Relaxed structures from a DFT study of interstitial B at the 1/2⟨111⟩ edge dislocation in Ta (Im-3m)

They can include metastable forms and reference structures, such as a clean host or a free molecule. Learned potentials proposed many of the starting structures, and made any amorphous part.

The host alone in the perfect supercell (Ta216), relaxed in PBEsol:
216
Lattice="22.7373 0 0 11.3687 20.8855 4.0194 0 0 8.0389" pbc="T T T"
Ta 0 0 0
Ta 2.842 0 0
Ta 5.684 0 0
Ta 8.527 0 0
Ta 11.369 0 0
Ta 14.211 0 0
Ta 17.053 0 0
Ta 19.895 0 0
Ta 1.895 2.321 1.34
Ta 4.737 2.321 1.34
Ta 7.579 2.321 1.34
Ta 10.421 2.321 1.34
Ta 13.263 2.321 1.34
Ta 16.106 2.321 1.34
Ta 18.948 2.321 1.34
Ta 21.79 2.321 1.34
Ta 4.737 6.962 1.34
Ta 7.579 6.962 1.34
Ta 10.421 6.962 1.34
Ta 13.263 6.962 1.34
Ta 16.106 6.962 1.34
Ta 18.948 6.962 1.34
Ta 21.79 6.962 1.34
Ta 24.632 6.962 1.34
Ta 0.947 0 2.68
Ta 3.789 0 2.68
Ta 6.632 0 2.68
Ta 9.474 0 2.68
Ta 12.316 0 2.68
Ta 15.158 0 2.68
Ta 18 0 2.68
Ta 20.843 0 2.68
Ta 3.789 4.641 2.68
Ta 6.632 4.641 2.68
Ta 9.474 4.641 2.68
Ta 12.316 4.641 2.68
Ta 15.158 4.641 2.68
Ta 18 4.641 2.68
Ta 20.843 4.641 2.68
Ta 23.685 4.641 2.68
Ta 6.632 9.283 2.68
Ta 9.474 9.283 2.68
Ta 12.316 9.283 2.68
Ta 15.158 9.283 2.68
Ta 18 9.283 2.68
Ta 20.843 9.283 2.68
Ta 23.685 9.283 2.68
Ta 26.527 9.283 2.68
Ta 9.474 13.924 2.68
Ta 12.316 13.924 2.68
Ta 15.158 13.924 2.68
Ta 18 13.924 2.68
Ta 20.843 13.924 2.68
Ta 23.685 13.924 2.68
Ta 26.527 13.924 2.68
Ta 29.369 13.924 2.68
Ta 2.842 2.321 4.019
Ta 5.684 2.321 4.019
Ta 8.527 2.321 4.019
Ta 11.369 2.321 4.019
Ta 14.211 2.321 4.019
Ta 17.053 2.321 4.019
Ta 19.895 2.321 4.019
Ta 22.737 2.321 4.019
Ta 5.684 6.962 4.019
Ta 8.527 6.962 4.019
Ta 11.369 6.962 4.019
Ta 14.211 6.962 4.019
Ta 17.053 6.962 4.019
Ta 19.895 6.962 4.019
Ta 22.737 6.962 4.019
Ta 25.579 6.962 4.019
Ta 8.527 11.603 4.019
Ta 11.369 11.603 4.019
Ta 14.211 11.603 4.019
Ta 17.053 11.603 4.019
Ta 19.895 11.603 4.019
Ta 22.737 11.603 4.019
Ta 25.579 11.603 4.019
Ta 28.422 11.603 4.019
Ta 11.369 16.244 4.019
Ta 14.211 16.244 4.019
Ta 17.053 16.244 4.019
Ta 19.895 16.244 4.019
Ta 22.737 16.244 4.019
Ta 25.579 16.244 4.019
Ta 28.422 16.244 4.019
Ta 31.264 16.244 4.019
Ta 1.895 0 5.359
Ta 4.737 0 5.359
Ta 7.579 0 5.359
Ta 10.421 0 5.359
Ta 13.263 0 5.359
Ta 16.106 0 5.359
Ta 18.948 0 5.359
Ta 21.79 0 5.359
Ta 4.737 4.641 5.359
Ta 7.579 4.641 5.359
Ta 10.421 4.641 5.359
Ta 13.263 4.641 5.359
Ta 16.106 4.641 5.359
Ta 18.948 4.641 5.359
Ta 21.79 4.641 5.359
Ta 24.632 4.641 5.359
Ta 7.579 9.283 5.359
Ta 10.421 9.283 5.359
Ta 13.263 9.283 5.359
Ta 16.106 9.283 5.359
Ta 18.948 9.283 5.359
Ta 21.79 9.283 5.359
Ta 24.632 9.283 5.359
Ta 27.474 9.283 5.359
Ta 7.579 13.924 5.359
Ta 10.421 13.924 5.359
Ta 13.263 13.924 5.359
Ta 16.106 13.924 5.359
Ta 18.948 13.924 5.359
Ta 21.79 13.924 5.359
Ta 24.632 13.924 5.359
Ta 27.474 13.924 5.359
Ta 10.421 18.565 5.359
Ta 13.263 18.565 5.359
Ta 16.106 18.565 5.359
Ta 18.948 18.565 5.359
Ta 21.79 18.565 5.359
Ta 24.632 18.565 5.359
Ta 27.474 18.565 5.359
Ta 30.316 18.565 5.359
Ta 3.789 2.321 6.699
Ta 6.632 2.321 6.699
Ta 9.474 2.321 6.699
Ta 12.316 2.321 6.699
Ta 15.158 2.321 6.699
Ta 18 2.321 6.699
Ta 20.843 2.321 6.699
Ta 23.685 2.321 6.699
Ta 3.789 6.962 6.699
Ta 6.632 6.962 6.699
Ta 9.474 6.962 6.699
Ta 12.316 6.962 6.699
Ta 15.158 6.962 6.699
Ta 18 6.962 6.699
Ta 20.843 6.962 6.699
Ta 23.685 6.962 6.699
Ta 6.632 11.603 6.699
Ta 9.474 11.603 6.699
Ta 12.316 11.603 6.699
Ta 15.158 11.603 6.699
Ta 18 11.603 6.699
Ta 20.843 11.603 6.699
Ta 23.685 11.603 6.699
Ta 26.527 11.603 6.699
Ta 9.474 16.244 6.699
Ta 12.316 16.244 6.699
Ta 15.158 16.244 6.699
Ta 18 16.244 6.699
Ta 20.843 16.244 6.699
Ta 23.685 16.244 6.699
Ta 26.527 16.244 6.699
Ta 29.369 16.244 6.699
Ta 2.842 4.641 8.039
Ta 5.684 4.641 8.039
Ta 8.527 4.641 8.039
Ta 11.369 4.641 8.039
Ta 14.211 4.641 8.039
Ta 17.053 4.641 8.039
Ta 19.895 4.641 8.039
Ta 22.737 4.641 8.039
Ta 5.684 9.283 8.039
Ta 8.527 9.283 8.039
Ta 11.369 9.283 8.039
Ta 14.211 9.283 8.039
Ta 17.053 9.283 8.039
Ta 19.895 9.283 8.039
Ta 22.737 9.283 8.039
Ta 25.579 9.283 8.039
Ta 8.527 13.924 8.039
Ta 11.369 13.924 8.039
Ta 14.211 13.924 8.039
Ta 17.053 13.924 8.039
Ta 19.895 13.924 8.039
Ta 22.737 13.924 8.039
Ta 25.579 13.924 8.039
Ta 28.422 13.924 8.039
Ta 11.369 18.565 8.039
Ta 14.211 18.565 8.039
Ta 17.053 18.565 8.039
Ta 19.895 18.565 8.039
Ta 22.737 18.565 8.039
Ta 25.579 18.565 8.039
Ta 28.422 18.565 8.039
Ta 31.264 18.565 8.039
Ta 7.579 11.603 9.379
Ta 10.421 11.603 9.379
Ta 13.263 11.603 9.379
Ta 16.106 11.603 9.379
Ta 18.948 11.603 9.379
Ta 21.79 11.603 9.379
Ta 24.632 11.603 9.379
Ta 27.474 11.603 9.379
Ta 10.421 16.244 9.379
Ta 13.263 16.244 9.379
Ta 16.106 16.244 9.379
Ta 18.948 16.244 9.379
Ta 21.79 16.244 9.379
Ta 24.632 16.244 9.379
Ta 27.474 16.244 9.379
Ta 30.316 16.244 9.379
Ta 12.316 18.565 10.719
Ta 15.158 18.565 10.719
Ta 18 18.565 10.719
Ta 20.843 18.565 10.719
Ta 23.685 18.565 10.719
Ta 26.527 18.565 10.719
Ta 29.369 18.565 10.719
Ta 32.211 18.565 10.718

The defect in the perfect supercell (BTa216), relaxed in PBEsol with the first 30 atoms held:
217
Lattice="22.7373 0 0 11.3687 20.8855 4.0194 0 0 8.0389" pbc="T T T"
Ta 14.211 0 0
Ta 15.158 0 2.68
Ta 15.158 4.641 2.68
Ta 15.158 9.283 2.68
Ta 12.316 13.924 2.68
Ta 15.158 13.924 2.68
Ta 18 13.924 2.68
Ta 14.211 11.603 4.019
Ta 19.895 16.244 4.019
Ta 31.264 16.244 4.019
Ta 16.106 0 5.359
Ta 13.263 13.924 5.359
Ta 16.106 13.924 5.359
Ta 24.632 18.565 5.359
Ta 27.474 18.565 5.359
Ta 15.158 2.321 6.699
Ta 15.158 6.962 6.699
Ta 15.158 11.603 6.699
Ta 9.474 16.244 6.699
Ta 20.843 16.244 6.699
Ta 14.211 13.924 8.039
Ta 17.053 13.924 8.039
Ta 25.58 18.565 8.039
Ta 28.422 18.565 8.039
Ta 16.106 11.603 9.379
Ta 10.421 16.244 9.379
Ta 21.79 16.244 9.379
Ta 23.685 18.565 10.719
Ta 26.527 18.565 10.719
Ta 29.369 18.565 10.719
Ta 11.366 0.001 0
Ta 1.845 2.209 1.344
Ta 4.72 2.307 1.314
Ta 7.567 2.334 1.336
Ta 10.413 2.32 1.342
Ta 13.261 2.318 1.341
Ta 16.098 2.321 1.337
Ta 18.929 2.314 1.335
Ta 21.749 2.291 1.327
Ta 13.272 6.959 1.346
Ta 7.696 6.983 1.367
Ta 10.449 6.96 1.351
Ta 4.993 7.273 1.532
Ta 23.67 4.62 2.629
Ta 3.791 4.665 2.623
Ta 6.634 0.008 2.673
Ta 9.473 0 2.678
Ta 12.313 0 2.679
Ta 9.473 4.635 2.69
Ta 12.318 4.636 2.684
Ta 17.991 4.645 2.672
Ta 20.828 4.642 2.669
Ta 6.638 4.665 2.697
Ta 6.681 9.342 2.73
Ta 9.504 9.293 2.697
Ta 12.325 9.283 2.688
Ta 18.002 9.284 2.68
Ta 20.849 9.283 2.682
Ta 23.684 9.289 2.691
Ta 26.517 9.384 2.748
Ta 9.477 13.929 2.683
Ta 20.841 13.924 2.68
Ta 23.68 13.927 2.684
Ta 26.522 13.944 2.686
Ta 29.371 13.946 2.689
Ta 2.828 2.284 3.982
Ta 5.671 2.334 4.002
Ta 8.514 2.323 4.019
Ta 11.361 2.32 4.02
Ta 14.206 2.32 4.02
Ta 17.041 2.321 4.014
Ta 19.872 2.319 4.006
Ta 22.712 2.306 3.983
Ta 11.376 6.955 4.035
Ta 14.214 6.96 4.021
Ta 17.052 6.965 4.018
Ta 19.897 6.968 4.01
Ta 22.746 6.965 4.001
Ta 25.599 6.984 4.014
Ta 8.536 11.611 4.029
Ta 11.376 11.606 4.025
Ta 17.054 11.604 4.02
Ta 19.895 11.605 4.021
Ta 22.732 11.605 4.023
Ta 25.571 11.621 4.041
Ta 28.428 11.639 4.045
Ta 11.368 16.236 4.018
Ta 14.213 16.234 4.017
Ta 17.057 16.241 4.017
Ta 22.734 16.245 4.021
Ta 25.574 16.249 4.022
Ta 28.419 16.253 4.023
Ta 5.723 6.987 4.148
Ta 8.551 6.965 4.055
Ta 24.592 4.616 5.23
Ta 18.94 4.648 5.343
Ta 21.765 4.638 5.324
Ta 13.267 18.542 5.347
Ta 13.262 -0.001 5.359
Ta 4.717 4.619 5.364
Ta 7.57 4.638 5.378
Ta 10.419 4.635 5.368
Ta 13.264 4.638 5.361
Ta 16.102 4.643 5.357
Ta 7.605 9.297 5.395
Ta 10.444 9.284 5.372
Ta 13.275 9.282 5.365
Ta 16.11 9.283 5.359
Ta 18.956 9.283 5.359
Ta 21.802 9.28 5.36
Ta 24.645 9.269 5.377
Ta 27.488 9.319 5.397
Ta 10.425 13.926 5.36
Ta 18.948 13.924 5.361
Ta 21.788 13.922 5.362
Ta 24.626 13.926 5.369
Ta 27.47 13.939 5.369
Ta 30.319 13.934 5.366
Ta 10.417 18.552 5.355
Ta 16.112 18.555 5.352
Ta 18.95 18.569 5.357
Ta 21.789 18.566 5.358
Ta 30.311 18.561 5.36
Ta 3.8 2.219 6.631
Ta 23.635 2.261 6.648
Ta 6.632 2.314 6.688
Ta 9.468 2.32 6.697
Ta 12.315 2.319 6.699
Ta 17.991 2.32 6.691
Ta 20.812 2.311 6.681
Ta 23.678 6.938 6.682
Ta 6.646 6.983 6.749
Ta 9.489 6.96 6.71
Ta 12.326 6.958 6.706
Ta 17.999 6.967 6.695
Ta 20.843 6.968 6.689
Ta 6.643 11.637 6.715
Ta 9.492 11.612 6.705
Ta 12.326 11.606 6.701
Ta 18.003 11.603 6.7
Ta 20.843 11.603 6.701
Ta 23.682 11.595 6.706
Ta 26.522 11.616 6.722
Ta 12.319 16.239 6.696
Ta 15.163 16.24 6.696
Ta 18.004 16.244 6.696
Ta 23.681 16.245 6.702
Ta 26.522 16.249 6.702
Ta 29.367 16.25 6.702
Ta 12.304 20.851 6.683
Ta 15.163 20.872 6.676
Ta 29.359 20.883 6.697
Ta 32.193 20.876 6.693
Ta 3.789 6.939 6.756
Ta 2.586 4.33 7.846
Ta 8.523 0.005 8.038
Ta 17.044 -0.002 8.037
Ta 8.535 4.633 8.045
Ta 11.371 4.635 8.043
Ta 14.208 4.639 8.04
Ta 17.044 4.644 8.033
Ta 19.867 4.643 8.027
Ta 22.62 4.62 8.012
Ta 11.387 9.289 8.043
Ta 14.218 9.282 8.042
Ta 17.056 9.285 8.038
Ta 19.903 9.283 8.037
Ta 22.749 9.269 8.042
Ta 5.734 9.394 8.034
Ta 8.531 13.936 8.044
Ta 11.374 13.928 8.038
Ta 19.896 13.923 8.04
Ta 22.736 13.92 8.041
Ta 25.573 13.934 8.046
Ta 14.215 18.549 8.029
Ta 11.366 18.554 8.032
Ta 17.059 18.562 8.03
Ta 19.898 18.567 8.037
Ta 22.737 18.564 8.037
Ta 31.26 18.563 8.038
Ta 5.633 4.668 8.063
Ta 8.567 9.312 8.052
Ta 25.596 9.297 8.065
Ta 28.418 13.947 8.051
B 3.789 5.802 8.709
Ta 24.684 6.935 9.355
Ta 16.108 6.964 9.378
Ta 18.945 6.968 9.375
Ta 21.781 6.97 9.372
Ta 7.601 11.64 9.391
Ta 10.441 11.614 9.383
Ta 13.272 11.605 9.381
Ta 18.951 11.602 9.379
Ta 21.793 11.598 9.38
Ta 24.63 11.61 9.384
Ta 27.482 11.654 9.4
Ta 13.266 16.236 9.375
Ta 16.111 16.24 9.376
Ta 18.951 16.244 9.377
Ta 24.628 16.248 9.381
Ta 27.472 16.255 9.382
Ta 30.317 16.253 9.381
Ta 13.257 20.849 9.353
Ta 16.114 20.868 9.357
Ta 18.953 20.883 9.375
Ta 21.79 20.883 9.377
Ta 30.309 20.883 9.373
Ta 33.15 20.877 9.369
Ta 12.314 18.543 10.709
Ta 15.163 18.545 10.713
Ta 18.006 18.561 10.714
Ta 20.844 18.564 10.718
Ta 32.208 18.559 10.715
Ta 14.203 20.835 12.037
Ta 34.084 20.849 12.046
Ta 17.055 20.878 12.053
Ta 31.245 20.874 12.055
